Relaxed crystal structures

EuNiC2 (Amm2), relaxed in r2SCAN:
{"group": "Amm2", "cell": {"a": 3.85, "b": 4.53, "c": 6.072}, "sites": [["Eu", "2a", 0, 0, 0], ["Ni", "2b", 0.5, 0, 0.3829], ["C", "4e", 0.5, 0.1477, 0.6914]]}

ThNiC2 (Amm2), relaxed in r2SCAN:
{"group": "Amm2", "cell": {"a": 3.927, "b": 4.477, "c": 6.095}, "sites": [["Th", "2a", 0, 0, 0], ["Ni", "2b", 0.5, 0, 0.3969], ["C", "4e", 0.5, 0.1565, 0.7026]]}

Tc4NiC2 (C2/m), relaxed in r2SCAN:
{"group": "C2/m", "cell": {"a": 23.351, "b": 2.808, "c": 4.87, "beta": 93.85}, "sites": [["Tc", "4i", 0.0447, 0, 0.3479], ["Tc", "4i", 0.1621, 0, 0.3853], ["Tc", "4i", 0.3371, 0, 0.1135], ["Tc", "4i", 0.455, 0, 0.1521], ["Ni", "4i", 0.25, 0, 0.7245], ["C", "4i", 0.1065, 0, 0.7024], ["C", "4i", 0.3943, 0, 0.8005]]}

U2NiC2 (I4/mmm), relaxed in r2SCAN:
{"group": "I4/mmm", "cell": {"a": 3.557, "c": 11.524}, "sites": [["U", "4e", 0, 0, 0.3588], ["Ni", "2a", 0, 0, 0], ["C", "4e", 0, 0, 0.1643]]}

Np2NiC2 (I4/mmm), relaxed in r2SCAN:
{"group": "I4/mmm", "cell": {"a": 3.616, "c": 11.657}, "sites": [["Np", "4e", 0, 0, 0.3565], ["Ni", "2a", 0, 0, 0], ["C", "4e", 0, 0, 0.162]]}
